Relaxed surfaces of LaAl2Si2 (P-3m1)

Miller indices refer to the conventional cell with roughly a = 4.2 Å, c = 7.0 Å. A slab's termination, or an adsorbate's site, needn't be the most stable one. Unless it was free, the lattice is the bulk crystal's, which may come from another functional.

A (0001) slab (4 Al, 2 La and 4 Si atoms), relaxed in RPBE:
10
Lattice="4.2789 0 0 -2.1395 3.7056 0 0 0 27.7953" pbc="T T F"
Al 2.139 1.235 7.975
Si 0 2.47 8.28
La 0 0 10.381
Si 2.139 1.235 12.298
Al 0 2.47 12.934
Al 2.139 1.235 14.862
Si 0 2.47 15.497
La 0 0 17.414
Si 2.139 1.235 19.516
Al 0 2.47 19.821

A (0001) slab with Cl added as an adsorbate (12 Al, 1 Cl, 6 La and 12 Si atoms), relaxed in RPBE with the first 15 atoms held:
31
Lattice="0 7.4113 0 -6.4184 3.7056 0 0 0 27.7953" pbc="T T F"
Al -2.139 1.235 6.725
Al -4.279 4.941 6.725
Al 0 4.941 6.725
Si -4.279 2.47 7.03
Si 0 2.47 7.03
Si -2.139 6.176 7.03
La 0 0 9.131
La -2.139 3.706 9.131
La -4.279 7.411 9.131
Si -2.139 1.235 11.048
Si -4.279 4.941 11.048
Si 0 4.941 11.048
Al -4.279 2.47 11.684
Al 0 2.47 11.684
Al -2.139 6.176 11.684
Al -4.277 4.942 13.603
Al -0.002 4.942 13.603
Al -2.139 8.644 13.603
Si -4.279 2.47 14.246
Si 0 2.47 14.246
Si -2.139 6.176 14.245
La -2.139 3.721 16.188
La -4.266 7.404 16.188
La -0.013 7.404 16.188
Si -2.139 1.239 18.137
Si -4.282 4.939 18.137
Si -6.415 8.644 18.137
Al -4.279 2.47 18.56
Al 0 2.47 18.56
Al -2.139 6.176 18.939
Cl -2.139 6.176 21.095

A (0001) slab (12 Al, 6 La and 12 Si atoms), relaxed in RPBE with the first 15 atoms held:
30
Lattice="0 7.4113 0 -6.4184 3.7056 0 0 0 27.7953" pbc="T T F"
Al -2.139 1.235 6.725
Al -4.279 4.941 6.725
Al 0 4.941 6.725
Si -4.279 2.47 7.03
Si 0 2.47 7.03
Si -2.139 6.176 7.03
La 0 0 9.131
La -2.139 3.706 9.131
La -4.279 7.411 9.131
Si -2.139 1.235 11.048
Si -4.279 4.941 11.048
Si 0 4.941 11.048
Al -4.279 2.47 11.684
Al 0 2.47 11.684
Al -2.139 6.176 11.684
Al -4.278 4.941 13.607
Al -0.001 4.941 13.607
Al -2.139 8.646 13.607
Si -4.279 2.47 14.238
Si 0 2.47 14.238
Si -2.139 6.176 14.24
La -6.415 3.708 16.151
La -2.139 3.702 16.151
La -4.282 7.413 16.151
Si -2.139 1.235 18.254
Si -4.279 4.941 18.254
Si 0 4.941 18.254
Al -4.279 2.47 18.557
Al 0 2.47 18.557
Al -2.139 6.176 18.559
